Relaxed structures: Pmc21 AlInN2(100) [wurtzite (11-20)] on Pnma Sb2Se3(100)

3 cells of AlInN2(100) on 2 of Sb2Se3(100), with [01-1] along [010]; the film is strained by +4.0% and −3.7% in the plane and +0.5% along its normal. The learned potential PET-MAD placed the film on the substrate, for up to three pairs of terminations. DFT then relaxed up to 6 Å on each side of the interface, with the rest of the substrate held and the rest of the film rigid, and the same atoms of each slab alone.

The strained slab of Pmc21 AlInN2(100) [wurtzite (11-20)] alone (36 Al, 36 In and 72 N atoms), relaxed in r2SCAN+rVV10:
144
Lattice="-7.983 0 0 -3.9915 -11.6356 0 0 0 32" pbc="T T F"
N -7.208 -9.444 6.937
N -3.216 -5.566 6.937
N -7.208 -1.687 6.937
In -5.816 -10.97 6.968
In -9.101 -10.306 6.965
N -10.684 -8.975 6.953
In -9.807 -7.091 6.968
In -5.109 -6.428 6.965
N -6.693 -5.097 6.953
In -5.816 -3.213 6.968
In -1.118 -2.549 6.965
N -2.701 -1.218 6.953
N -4.316 -10.915 8.488
Al -3.724 -9.136 8.512
Al -7.026 -8.455 8.511
N -5.211 -7.918 8.49
N -8.307 -7.036 8.488
Al -7.716 -5.258 8.512
Al -3.034 -4.576 8.511
N -9.202 -4.039 8.49
N -4.316 -3.157 8.488
Al -3.724 -1.379 8.512
Al -7.026 -0.698 8.511
N -5.211 -0.161 8.49
In -5.686 -10.974 10.168
In -9.104 -10.432 10.171
N -7.22 -9.394 10.19
N -10.75 -8.955 10.192
In -9.677 -7.095 10.168
In -5.112 -6.553 10.171
N -3.228 -5.516 10.19
N -6.759 -5.076 10.192
In -5.686 -3.217 10.168
In -1.121 -2.675 10.171
N -7.22 -1.637 10.19
N -2.767 -1.198 10.192
N -4.341 -10.898 11.823
Al -3.738 -9.128 11.824
Al -7.04 -8.431 11.824
N -5.223 -7.905 11.825
N -8.333 -7.019 11.823
Al -7.73 -5.249 11.824
Al -3.049 -4.552 11.824
N -9.215 -4.026 11.825
N -4.341 -3.14 11.823
Al -3.738 -1.371 11.824
Al -7.04 -0.674 11.824
N -5.223 -0.148 11.825
In -5.689 -10.974 13.476
In -9.09 -10.437 13.477
N -7.22 -9.387 13.476
N -10.74 -8.96 13.476
In -9.681 -7.096 13.476
In -5.098 -6.559 13.477
N -3.229 -5.509 13.476
N -6.748 -5.082 13.476
In -5.689 -3.217 13.476
In -1.107 -2.68 13.477
N -7.22 -1.63 13.476
N -2.757 -1.203 13.476
N -4.341 -10.898 15.128
Al -3.738 -9.128 15.129
Al -7.04 -8.431 15.128
N -5.223 -7.905 15.13
N -8.333 -7.019 15.128
Al -7.73 -5.249 15.129
Al -3.049 -4.552 15.128
N -9.215 -4.026 15.13
N -4.341 -3.14 15.128
Al -3.738 -1.371 15.129
Al -7.04 -0.674 15.128
N -5.223 -0.148 15.13
In -5.689 -10.974 16.78
In -9.09 -10.437 16.782
N -7.22 -9.387 16.781
N -10.74 -8.96 16.781
In -9.681 -7.096 16.78
In -5.098 -6.559 16.782
N -3.229 -5.509 16.781
N -6.748 -5.082 16.781
In -5.689 -3.217 16.78
In -1.107 -2.68 16.782
N -7.22 -1.63 16.781
N -2.757 -1.203 16.781
N -4.341 -10.898 18.433
Al -3.738 -9.128 18.433
Al -7.04 -8.431 18.433
N -5.223 -7.905 18.434
N -8.333 -7.019 18.433
Al -7.73 -5.249 18.433
Al -3.049 -4.552 18.433
N -9.215 -4.026 18.434
N -4.341 -3.14 18.433
Al -3.738 -1.371 18.433
Al -7.04 -0.674 18.433
N -5.223 -0.148 18.434
In -5.689 -10.974 20.085
In -9.09 -10.437 20.086
N -7.22 -9.387 20.085
N -10.74 -8.96 20.085
In -9.681 -7.096 20.085
In -5.098 -6.559 20.086
N -3.229 -5.509 20.085
N -6.748 -5.082 20.085
In -5.689 -3.217 20.085
In -1.107 -2.68 20.086
N -7.22 -1.63 20.085
N -2.757 -1.203 20.085
N -4.346 -10.915 21.749
Al -3.749 -9.134 21.707
Al -7.022 -8.432 21.708
N -8.337 -7.037 21.749
Al -7.74 -5.256 21.707
Al -3.031 -4.553 21.708
N -4.346 -3.158 21.749
Al -3.748 -1.377 21.707
Al -7.022 -0.675 21.708
N -5.21 -7.881 21.75
N -9.201 -4.002 21.75
N -5.209 -0.123 21.75
N -7.194 -9.438 23.341
N -3.203 -5.559 23.341
N -7.194 -1.68 23.341
N -10.725 -8.973 23.353
N -6.733 -5.094 23.353
N -2.742 -1.216 23.353
In -5.676 -11.031 23.468
In -9.055 -10.428 23.463
In -9.667 -7.153 23.468
In -5.063 -6.55 23.463
In -5.676 -3.274 23.468
In -1.072 -2.671 23.463
Al -3.942 -9.223 24.765
Al -6.93 -8.258 24.757
Al -7.933 -5.344 24.765
Al -2.938 -4.379 24.757
Al -3.942 -1.466 24.765
Al -6.929 -0.501 24.757
N -5.182 -7.96 25.049
N -9.173 -4.082 25.049
N -5.182 -0.203 25.049
N -4.253 -10.962 25.063
N -8.245 -7.083 25.063
N -4.253 -3.205 25.063

The interface (36 Al, 36 In, 72 N, 32 Sb and 48 Se atoms), relaxed in r2SCAN+rVV10:
224
Lattice="-7.983 0 0 -3.9915 -11.6356 0 0 0 57.6" pbc="T T F"
Se -10.981 -9.415 7.184
Se -6.989 -9.415 7.184
Se -8.986 -6.355 8.001
Se -4.995 -6.355 8.001
Sb -8.989 -11.11 8.056
Sb -4.997 -11.11 8.056
Sb -6.991 -7.593 9.245
Sb -3 -7.593 9.245
Se -6.986 -1.552 9.18
Se -2.994 -1.552 9.18
Sb -8.986 -3.757 10.162
Sb -4.995 -3.757 10.162
Se -8.983 -10.143 10.434
Se -4.991 -10.143 10.434
Se -6.989 -5.22 11.265
Se -2.998 -5.22 11.265
Sb -6.99 -0.424 11.508
Sb -2.999 -0.424 11.508
Se -4.989 -2.251 12.333
Se -0.998 -2.251 12.333
Se -6.985 -8.068 13.288
Se -2.994 -8.068 13.288
Sb -8.981 -6.258 14.067
Sb -4.989 -6.258 14.067
Se -8.981 -11.002 14.279
Se -4.989 -11.002 14.279
Se -6.985 -4.331 15.169
Se -2.994 -4.331 15.169
Sb -10.977 -9.64 15.449
Sb -6.985 -9.64 15.449
Sb -4.989 -1.996 16.169
Sb -0.998 -1.996 16.169
Se -8.981 -7.304 16.449
Se -4.989 -7.304 16.449
Se -6.985 -0.633 17.339
Se -2.994 -0.633 17.339
Sb -6.985 -5.378 17.551
Sb -2.994 -5.378 17.551
Se -8.981 -3.567 18.33
Se -4.989 -3.567 18.33
Se -10.977 -9.385 19.284
Se -6.985 -9.385 19.284
Sb -8.981 -11.196 20.064
Sb -4.989 -11.196 20.064
Se -8.981 -6.451 20.276
Se -4.989 -6.451 20.276
Se -6.985 -1.487 21.165
Se -2.994 -1.487 21.165
Sb -6.985 -7.814 21.446
Sb -2.994 -7.814 21.446
Sb -8.981 -3.822 22.165
Sb -4.989 -3.822 22.165
Se -8.981 -10.149 22.445
Se -4.989 -10.149 22.445
Se -6.985 -5.184 23.335
Se -2.994 -5.184 23.335
Sb -6.985 -0.44 23.547
Sb -2.994 -0.44 23.547
Se -4.989 -2.251 24.326
Se -0.998 -2.251 24.326
Se -7.006 -7.955 25.25
Se -3.02 -7.973 25.249
Sb -9.036 -6.054 26.131
Se -9.012 -10.897 26.206
Se -5.009 -10.866 26.18
Sb -4.975 -6.032 26.168
Se -7.014 -4.335 27.203
Se -3.007 -4.382 27.273
Sb -10.992 -9.399 27.407
Sb -6.991 -9.266 27.457
Sb -1.058 -1.365 27.805
Sb -5.005 -1.382 27.853
Se -9.002 -7.438 28.399
Se -5.018 -7.401 28.44
Se -7.031 -0.524 29.322
Se -3.02 -0.496 29.381
Sb -7.019 -5.377 29.661
Sb -2.882 -5.251 29.943
Se -8.891 -3.42 30.203
Se -5.029 -3.692 30.287
N -11.226 -9.964 32.323
N -6.311 -9.115 32.298
N -7.255 -6.116 32.282
N -2.36 -5.274 32.283
N -3.226 -2.278 32.439
N -6.278 -1.336 32.382
Al -1.875 -3.454 32.503
Al -5.003 -2.616 32.519
Al -9.983 -11.234 32.637
Al -4.994 -10.306 32.604
Al -5.99 -7.388 32.624
Al -8.998 -6.444 32.664
In -7.714 -9.199 33.933
In -3.145 -8.576 33.936
In -3.759 -5.245 33.937
In -7.112 -4.697 33.947
In -7.728 -1.439 33.922
In -3.15 -0.842 33.939
N -5.257 -11.467 34.042
N -4.805 -7.106 34.032
N -8.778 -3.292 34.038
N -8.789 -10.992 34.059
N -9.241 -7.597 34.065
N -5.269 -3.705 34.057
N -11.254 -9.914 35.641
N -6.386 -9.073 35.642
N -7.262 -6.052 35.634
N -2.404 -5.203 35.626
N -6.4 -1.314 35.65
Al -9.796 -11.172 35.689
Al -5.08 -10.477 35.678
Al -5.799 -7.294 35.688
Al -9.075 -6.592 35.694
Al -1.81 -3.416 35.675
Al -5.085 -2.705 35.678
N -3.269 -2.17 35.66
N -5.281 -11.427 37.31
N -8.8 -10.999 37.31
In -7.741 -9.135 37.31
In -3.159 -8.598 37.311
N -9.272 -7.548 37.31
N -4.809 -7.12 37.31
In -3.75 -5.256 37.31
In -7.15 -4.719 37.311
N -5.281 -3.669 37.31
N -8.8 -3.242 37.31
In -7.741 -1.378 37.31
In -3.159 -0.841 37.311
Al -9.781 -11.167 38.963
Al -5.101 -10.47 38.962
N -11.266 -9.944 38.964
N -6.393 -9.058 38.962
Al -5.79 -7.288 38.963
Al -9.092 -6.591 38.962
N -7.275 -6.065 38.964
N -2.402 -5.179 38.962
Al -1.798 -3.41 38.963
Al -5.1 -2.713 38.962
N -3.283 -2.187 38.964
N -6.393 -1.301 38.962
N -5.281 -11.427 40.615
N -8.8 -10.999 40.615
In -7.741 -9.135 40.615
In -3.159 -8.598 40.616
N -9.272 -7.548 40.615
N -4.809 -7.12 40.615
In -3.75 -5.256 40.615
In -7.15 -4.719 40.616
N -5.281 -3.669 40.615
N -8.8 -3.242 40.615
In -7.741 -1.378 40.615
In -3.159 -0.841 40.616
Al -9.781 -11.167 42.268
Al -5.101 -10.47 42.267
N -11.266 -9.944 42.268
N -6.393 -9.058 42.267
Al -5.79 -7.288 42.268
Al -9.092 -6.591 42.267
N -7.275 -6.065 42.268
N -2.402 -5.179 42.267
Al -1.798 -3.41 42.268
Al -5.1 -2.713 42.267
N -3.283 -2.187 42.268
N -6.393 -1.301 42.267
N -5.281 -11.427 43.919
N -8.8 -10.999 43.92
In -7.741 -9.135 43.919
In -3.159 -8.598 43.92
N -9.272 -7.548 43.919
N -4.809 -7.12 43.92
In -3.75 -5.256 43.919
In -7.15 -4.719 43.92
N -5.281 -3.669 43.919
N -8.8 -3.242 43.92
In -7.741 -1.378 43.919
In -3.159 -0.841 43.92
Al -9.781 -11.167 45.572
Al -5.101 -10.47 45.572
N -11.266 -9.944 45.573
N -6.393 -9.058 45.571
Al -5.79 -7.288 45.572
Al -9.092 -6.591 45.572
N -7.275 -6.065 45.573
N -2.402 -5.179 45.571
Al -1.798 -3.41 45.572
Al -5.1 -2.713 45.572
N -3.283 -2.187 45.573
N -6.393 -1.301 45.571
N -5.278 -11.432 47.211
N -8.811 -10.998 47.211
In -7.741 -9.142 47.215
In -3.164 -8.594 47.215
N -9.269 -7.554 47.211
N -4.819 -7.119 47.211
In -3.749 -5.263 47.215
In -7.155 -4.715 47.215
N -5.278 -3.675 47.211
N -8.811 -3.241 47.211
In -7.741 -1.385 47.215
In -3.164 -0.837 47.215
Al -9.77 -11.18 48.884
Al -5.083 -10.489 48.885
N -11.253 -9.953 48.902
N -6.378 -9.077 48.902
Al -5.779 -7.301 48.884
Al -9.075 -6.611 48.885
N -7.261 -6.074 48.902
N -2.387 -5.198 48.902
Al -1.787 -3.423 48.884
Al -5.083 -2.732 48.885
N -3.27 -2.196 48.902
N -6.378 -1.32 48.902
N -8.752 -11.027 50.448
In -7.887 -9.141 50.407
In -3.162 -8.451 50.41
N -4.76 -7.148 50.448
In -3.896 -5.262 50.407
In -7.153 -4.572 50.41
N -8.752 -3.27 50.448
In -7.887 -1.384 50.407
In -3.162 -0.694 50.41
N -5.26 -11.48 50.459
N -9.252 -7.601 50.459
N -5.26 -3.723 50.459

The strained slab of Pmc21 AlInN2(100) [wurtzite (11-20)] alone (36 Al, 36 In and 72 N atoms), relaxed in r2SCAN+rVV10:
144
Lattice="-7.983 0 0 -3.9915 -11.6356 0 0 0 32" pbc="T T F"
N -11.236 -9.985 6.942
N -6.319 -9.111 6.924
N -7.244 -6.106 6.942
N -2.327 -5.233 6.924
N -3.252 -2.228 6.942
N -6.319 -1.354 6.924
Al -9.996 -11.249 7.223
Al -5.002 -10.287 7.228
Al -6.004 -7.371 7.223
Al -8.994 -6.408 7.228
Al -2.013 -3.492 7.223
Al -5.002 -2.53 7.228
In -7.737 -9.18 8.529
In -3.138 -8.578 8.539
In -3.746 -5.302 8.529
In -7.129 -4.7 8.539
In -7.737 -1.423 8.529
In -3.138 -0.821 8.539
N -8.798 -11.008 8.646
N -4.806 -7.129 8.646
N -8.798 -3.25 8.646
N -5.26 -11.465 8.654
N -9.251 -7.587 8.654
N -5.26 -3.708 8.654
N -11.26 -9.919 10.249
N -6.402 -9.073 10.248
N -7.269 -6.041 10.249
N -2.411 -5.195 10.248
N -3.277 -2.162 10.249
N -6.402 -1.316 10.248
Al -9.801 -11.171 10.289
Al -5.09 -10.467 10.287
Al -5.81 -7.293 10.29
Al -9.081 -6.588 10.287
Al -1.819 -3.414 10.289
Al -5.09 -2.71 10.287
N -5.288 -11.424 11.915
N -8.808 -10.997 11.915
In -7.749 -9.133 11.914
In -3.166 -8.595 11.916
N -9.28 -7.546 11.915
N -4.816 -7.118 11.915
In -3.757 -5.254 11.914
In -7.158 -4.717 11.916
N -5.288 -3.667 11.915
N -8.808 -3.24 11.915
In -7.749 -1.375 11.914
In -3.166 -0.838 11.916
Al -9.789 -11.165 13.567
Al -5.108 -10.468 13.567
N -11.274 -9.941 13.568
N -6.401 -9.056 13.566
Al -5.798 -7.286 13.567
Al -9.1 -6.589 13.567
N -7.283 -6.063 13.568
N -2.409 -5.177 13.566
Al -1.806 -3.407 13.567
Al -5.108 -2.711 13.567
N -3.291 -2.184 13.568
N -6.401 -1.299 13.566
N -5.288 -11.424 15.219
N -8.808 -10.997 15.219
In -7.749 -9.133 15.219
In -3.166 -8.595 15.22
N -9.28 -7.546 15.219
N -4.816 -7.118 15.219
In -3.757 -5.254 15.219
In -7.158 -4.717 15.22
N -5.288 -3.667 15.219
N -8.808 -3.24 15.219
In -7.749 -1.375 15.219
In -3.166 -0.838 15.22
Al -9.789 -11.165 16.872
Al -5.108 -10.468 16.871
N -11.274 -9.941 16.872
N -6.401 -9.056 16.871
Al -5.798 -7.286 16.872
Al -9.1 -6.589 16.871
N -7.283 -6.063 16.872
N -2.409 -5.177 16.871
Al -1.806 -3.407 16.872
Al -5.108 -2.711 16.871
N -3.291 -2.184 16.872
N -6.401 -1.299 16.871
N -5.288 -11.424 18.524
N -8.808 -10.997 18.524
In -7.749 -9.133 18.523
In -3.166 -8.595 18.525
N -9.28 -7.546 18.524
N -4.816 -7.118 18.524
In -3.757 -5.254 18.523
In -7.158 -4.717 18.525
N -5.288 -3.667 18.524
N -8.808 -3.24 18.524
In -7.749 -1.375 18.523
In -3.166 -0.838 18.525
Al -9.789 -11.165 20.177
Al -5.108 -10.468 20.176
N -11.274 -9.941 20.177
N -6.401 -9.056 20.176
Al -5.798 -7.286 20.177
Al -9.1 -6.589 20.176
N -7.283 -6.063 20.177
N -2.409 -5.177 20.176
Al -1.806 -3.407 20.177
Al -5.108 -2.711 20.176
N -3.291 -2.184 20.177
N -6.401 -1.299 20.176
N -5.285 -11.43 21.816
N -8.819 -10.995 21.815
In -7.748 -9.139 21.819
In -3.172 -8.592 21.82
N -9.277 -7.551 21.816
N -4.827 -7.117 21.815
In -3.757 -5.261 21.819
In -7.163 -4.713 21.82
N -5.285 -3.673 21.816
N -8.819 -3.238 21.815
In -7.748 -1.382 21.819
In -3.172 -0.835 21.82
Al -9.778 -11.178 23.488
Al -5.091 -10.487 23.489
N -11.26 -9.95 23.506
N -6.386 -9.075 23.507
Al -5.787 -7.299 23.488
Al -9.082 -6.608 23.489
N -7.269 -6.072 23.506
N -2.395 -5.196 23.507
Al -1.795 -3.421 23.488
Al -5.091 -2.73 23.489
N -3.277 -2.193 23.506
N -6.386 -1.317 23.507
In -7.895 -9.138 25.011
In -3.169 -8.448 25.014
In -3.903 -5.26 25.011
In -7.161 -4.57 25.014
In -7.895 -1.381 25.011
In -3.169 -0.691 25.014
N -5.268 -11.478 25.063
N -8.759 -11.024 25.052
N -9.26 -7.599 25.063
N -4.768 -7.146 25.052
N -5.268 -3.721 25.063
N -8.759 -3.267 25.052
